Relaxed structures: Pm-3m VTc(100) on Pn-3m SiC2N4(100)

5 cells of VTc(100) on 1 of SiC2N4(100), with [02-1] along [010]; the film is strained by −1.1% and −1.1% in the plane and +0.6% along its normal. The learned potential PET-MAD placed the film on the substrate, for up to three pairs of terminations. DFT then relaxed up to 6 Å on each side of the interface, with the rest of the substrate held and the rest of the film rigid, and the same atoms of each slab alone.

The interface (12 C, 24 N, 6 Si, 20 Tc and 20 V atoms), relaxed in r2SCAN+rVV10:
82
Lattice="6.6394 0 0 0 6.6394 0 0 0 43.2" pbc="T T F"
N 6.25 0.354 6.63
C 5.962 1.147 7.441
N 5.722 2.094 8.31
Si 4.474 2.384 9.26
N 3.151 1.415 9.491
C 2.099 1.264 10.083
N 4.364 3.817 10.119
C 5.108 4.778 10.264
N 5.747 5.762 10.448
N 1.057 1.089 10.639
Si 0.055 0.045 11.52
N 5.674 0.966 12.449
N 0.966 5.674 12.449
C 4.98 1.66 13.143
C 1.66 4.98 13.143
N 4.286 2.354 13.837
N 2.354 4.286 13.837
Si 3.32 3.32 14.803
N 2.354 2.354 15.769
N 4.286 4.286 15.769
C 1.66 1.66 16.463
C 4.98 4.98 16.463
N 0.966 0.966 17.157
N 5.674 5.674 17.157
Si 0 0 18.122
N 5.674 0.966 19.088
N 0.966 5.674 19.088
C 4.98 1.66 19.782
C 1.66 4.98 19.782
N 4.286 2.354 20.476
N 2.354 4.286 20.476
Si 3.464 3.464 21.413
N 4.484 4.546 22.175
C 5.162 5.506 22.457
N 2.619 2.54 22.565
N 5.838 6.471 22.763
C 2.01 1.825 23.288
N 1.419 1.134 24.128
N 0.877 4.929 24.265
Si 0.122 6.528 24.257
C 2.108 4.841 24.816
N 2.448 3.647 25.53
V 1.628 1.817 26.155
V 0.549 4.453 26.2
V 3.052 5.625 26.335
V 5.725 0.375 26.45
V 4.209 3.044 26.364
Tc 3.686 1.089 27.726
Tc 6.384 2.39 27.693
Tc 5.048 5.024 27.744
Tc 1.058 6.375 27.735
Tc 2.376 3.723 27.814
V 5.703 0.404 29.326
V 1.705 1.726 29.3
V 4.384 3.049 29.32
V 0.377 4.39 29.315
V 3.055 5.727 29.322
Tc 3.707 1.068 30.764
Tc 6.364 2.392 30.759
Tc 2.381 3.723 30.762
Tc 5.04 5.047 30.766
Tc 1.053 6.379 30.764
V 5.699 0.402 32.328
V 1.715 1.73 32.328
V 4.371 3.058 32.328
V 0.387 4.386 32.328
V 3.043 5.713 32.328
Tc 3.709 1.068 33.787
Tc 6.365 2.396 33.787
Tc 2.381 3.723 33.787
Tc 5.037 5.051 33.787
Tc 1.053 6.379 33.787
V 5.7 0.403 35.384
V 1.716 1.731 35.384
V 4.372 3.059 35.384
V 0.388 4.387 35.384
V 3.044 5.715 35.384
Tc 3.712 1.071 36.697
Tc 6.368 2.399 36.697
Tc 2.384 3.727 36.697
Tc 5.04 5.055 36.697
Tc 1.056 6.383 36.697

The slab of Pn-3m SiC2N4(100) alone (12 C, 24 N and 6 Si atoms), relaxed in r2SCAN+rVV10:
42
Lattice="6.6394 0 0 0 6.6394 0 0 0 33.6" pbc="T T F"
N 6.25 0.354 7.276
C 5.962 1.147 8.087
N 5.722 2.094 8.956
Si 4.474 2.384 9.907
N 3.151 1.415 10.138
C 2.099 1.264 10.73
N 4.364 3.817 10.766
C 5.108 4.778 10.91
N 5.747 5.762 11.095
N 1.057 1.089 11.285
Si 0.055 0.045 12.166
N 5.674 0.966 13.096
N 0.966 5.674 13.096
C 4.98 1.66 13.79
C 1.66 4.98 13.79
N 4.286 2.354 14.483
N 2.354 4.286 14.483
Si 3.32 3.32 15.449
N 2.354 2.354 16.415
N 4.286 4.286 16.415
C 1.66 1.66 17.109
C 4.98 4.98 17.109
N 0.966 0.966 17.803
N 5.674 5.674 17.803
Si 0 0 18.769
N 5.674 0.966 19.735
N 0.966 5.674 19.735
C 4.98 1.66 20.429
C 1.66 4.98 20.429
N 4.286 2.354 21.123
N 2.354 4.286 21.123
Si 3.302 3.299 22.089
N 2.344 2.275 23.019
N 4.213 4.31 23.083
C 5.139 5.019 23.344
C 2.148 1.213 23.538
N 6.046 5.803 23.582
N 2.002 0.121 24.049
Si 0.846 5.646 24.428
N 1.272 4.343 25.261
N 0.167 2.142 25.443
C 0.648 3.208 25.372

The strained slab of Pm-3m VTc(100) alone (20 Tc and 20 V atoms), relaxed in r2SCAN+rVV10:
40
Lattice="6.6394 0 0 0 6.6394 0 0 0 24" pbc="T T F"
V 5.719 0.473 6.82
V 1.735 1.801 6.82
V 4.391 3.129 6.82
V 0.408 4.457 6.82
V 3.063 5.785 6.82
Tc 3.727 1.137 8.15
Tc 6.383 2.465 8.15
Tc 2.399 3.793 8.15
Tc 5.055 5.121 8.15
Tc 1.072 6.449 8.15
V 5.719 0.473 9.746
V 1.735 1.801 9.746
V 4.391 3.129 9.746
V 0.408 4.457 9.746
V 3.063 5.785 9.746
Tc 3.727 1.137 11.189
Tc 6.383 2.465 11.189
Tc 2.399 3.793 11.189
Tc 5.055 5.121 11.189
Tc 1.071 6.449 11.189
V 5.719 0.473 12.753
V 1.735 1.801 12.753
V 4.391 3.129 12.753
V 0.407 4.457 12.753
V 3.063 5.785 12.753
Tc 3.729 1.139 14.212
Tc 6.385 2.467 14.212
Tc 2.401 3.795 14.212
Tc 5.057 5.122 14.212
Tc 1.073 6.45 14.212
V 5.72 0.475 15.809
V 1.736 1.802 15.809
V 4.392 3.13 15.809
V 0.408 4.458 15.809
V 3.064 5.786 15.809
Tc 3.732 1.142 17.122
Tc 6.388 2.47 17.122
Tc 2.404 3.798 17.122
Tc 5.06 5.126 17.122
Tc 1.076 6.454 17.122

The interface (12 C, 24 N, 6 Si, 20 Tc and 20 V atoms), relaxed in r2SCAN+rVV10:
82
Lattice="6.6394 0 0 0 6.6394 0 0 0 43.2" pbc="T T F"
N 6.25 0.354 6.78
C 5.962 1.147 7.591
N 5.722 2.094 8.46
Si 4.474 2.384 9.411
N 3.151 1.415 9.641
C 2.099 1.264 10.234
N 4.364 3.817 10.269
C 5.108 4.778 10.414
N 5.747 5.762 10.598
N 1.057 1.089 10.789
Si 0.055 0.045 11.67
N 5.674 0.966 12.599
N 0.966 5.674 12.599
C 4.98 1.66 13.293
C 1.66 4.98 13.293
N 4.286 2.354 13.987
N 2.354 4.286 13.987
Si 3.32 3.32 14.953
N 2.354 2.354 15.919
N 4.286 4.286 15.919
C 1.66 1.66 16.613
C 4.98 4.98 16.613
N 0.966 0.966 17.307
N 5.674 5.674 17.307
Si 0 0 18.273
N 5.674 0.966 19.239
N 0.966 5.674 19.239
C 4.98 1.66 19.933
C 1.66 4.98 19.933
N 4.286 2.354 20.627
N 2.354 4.286 20.627
Si 3.166 3.164 21.564
N 2.123 2.002 22.204
N 3.952 4.003 22.805
C 1.552 1.204 22.892
C 4.501 4.949 23.301
N 0.981 0.417 23.622
N 5.066 5.897 23.846
N 0.493 4.107 23.954
Si 0.147 5.755 24.428
C 1.598 3.878 24.683
N 1.93 2.682 25.312
Tc 1.174 0.86 25.916
Tc 3.791 2.271 26.113
Tc 6.544 3.506 26.119
Tc 5.091 6.114 26.13
Tc 2.502 4.889 26.186
V 5.878 1.463 27.445
V 3.164 0.249 27.469
V 4.532 4.159 27.517
V 0.513 5.452 27.491
V 1.863 2.844 27.562
Tc 1.189 0.845 29.023
Tc 3.852 2.179 29.064
Tc 6.5 3.488 29.076
Tc 2.517 4.831 29.092
Tc 5.173 6.158 29.083
V 3.189 0.183 30.515
V 5.839 1.5 30.517
V 1.859 2.829 30.533
V 4.512 4.161 30.532
V 0.523 5.487 30.523
Tc 1.192 0.843 32.075
Tc 3.847 2.171 32.075
Tc 6.503 3.498 32.075
Tc 2.52 4.826 32.075
Tc 5.175 6.154 32.075
V 3.182 0.18 33.528
V 5.837 1.508 33.528
V 1.854 2.836 33.528
V 4.509 4.164 33.528
V 0.526 5.491 33.528
Tc 1.189 0.844 35.118
Tc 3.845 2.171 35.118
Tc 6.501 3.499 35.118
Tc 2.517 4.827 35.118
Tc 5.173 6.155 35.118
V 3.188 0.178 36.42
V 5.844 1.506 36.42
V 1.86 2.833 36.42
V 4.516 4.161 36.42
V 0.532 5.489 36.42

The strained slab of Pm-3m VTc(100) alone (20 Tc and 20 V atoms), relaxed in r2SCAN+rVV10:
40
Lattice="6.6394 0 0 0 6.6394 0 0 0 24" pbc="T T F"
Tc 1.208 0.815 6.859
Tc 3.864 2.143 6.859
Tc 6.52 3.471 6.859
Tc 2.536 4.798 6.859
Tc 5.192 6.126 6.859
V 3.199 0.151 8.16
V 5.855 1.479 8.16
V 1.871 2.807 8.16
V 4.527 4.135 8.16
V 0.543 5.463 8.16
Tc 1.208 0.815 9.772
Tc 3.863 2.143 9.772
Tc 6.519 3.471 9.772
Tc 2.535 4.798 9.772
Tc 5.191 6.126 9.772
V 3.199 0.151 11.205
V 5.855 1.479 11.205
V 1.871 2.807 11.205
V 4.527 4.134 11.205
V 0.544 5.462 11.205
Tc 1.207 0.815 12.775
Tc 3.863 2.143 12.775
Tc 6.519 3.471 12.775
Tc 2.535 4.798 12.775
Tc 5.191 6.126 12.775
V 3.197 0.152 14.228
V 5.853 1.48 14.228
V 1.869 2.808 14.228
V 4.525 4.136 14.228
V 0.541 5.464 14.228
Tc 1.204 0.816 15.818
Tc 3.86 2.144 15.818
Tc 6.516 3.471 15.818
Tc 2.532 4.799 15.818
Tc 5.188 6.127 15.818
V 3.203 0.15 17.12
V 5.859 1.478 17.12
V 1.876 2.806 17.12
V 4.531 4.134 17.12
V 0.548 5.461 17.12
